Relaxed structures: R-3m Cs2O(0001) on P-3m1 CaZn2As2(0001)

1 cell of Cs2O(0001) on 1 of CaZn2As2(0001), with [2-1-10] along [11-20]; the film is strained by −0.5% and −0.5% in the plane and +0.8% along its normal. The learned potential PET-MAD placed the film on the substrate, for up to three pairs of terminations. DFT then relaxed up to 6 Å on each side of the interface, with the rest of the substrate held and the rest of the film rigid, and the same atoms of each slab alone.

The interface (8 As, 4 Ca, 6 Cs, 3 O and 8 Zn atoms), relaxed in r2SCAN+rVV10:
29
Lattice="4.1336 0 0 -2.0668 3.5798 0 0 0 57.6" pbc="T T F"
Zn 2.067 1.195 6.592
As -0.003 2.387 6.966
Ca 0.002 0.005 8.906
As 2.067 1.194 10.707
Zn 0 2.386 11.474
Zn 2.067 1.193 13.288
As 0 2.386 14.06
Ca 0 0 15.862
As 2.067 1.193 17.664
Zn 0 2.386 18.436
Zn 2.067 1.193 20.251
As 0 2.386 21.023
Ca 0 0 22.825
As 2.067 1.193 24.627
Zn 0 2.386 25.399
Zn 2.067 1.193 27.214
As -0.002 2.388 27.983
Ca -0.001 0.002 29.757
As 2.066 1.197 31.736
Zn -0.002 2.391 32.056
Cs 0.009 0.036 35.262
O 0.007 2.424 36.844
Cs 2.075 1.232 38.309
Cs 0.009 2.439 41.685
O 2.076 1.245 43.214
Cs 0.009 0.052 44.744
Cs 2.075 1.26 48.157
O 0.009 0.053 49.643
Cs 0.01 2.441 51.197

The strained slab of R-3m Cs2O(0001) alone (6 Cs and 3 O atoms), relaxed in r2SCAN+rVV10:
9
Lattice="4.1336 0 0 -2.0668 3.5798 0 0 0 30.24" pbc="T T F"
Cs 0.011 0.069 7.157
O 0.007 2.459 8.675
Cs 2.081 1.264 10.189
Cs 0.01 2.457 13.551
O 2.077 1.264 15.08
Cs 0.01 0.071 16.609
Cs 2.076 1.279 20.022
O 0.01 0.072 21.508
Cs 0.011 2.459 23.063
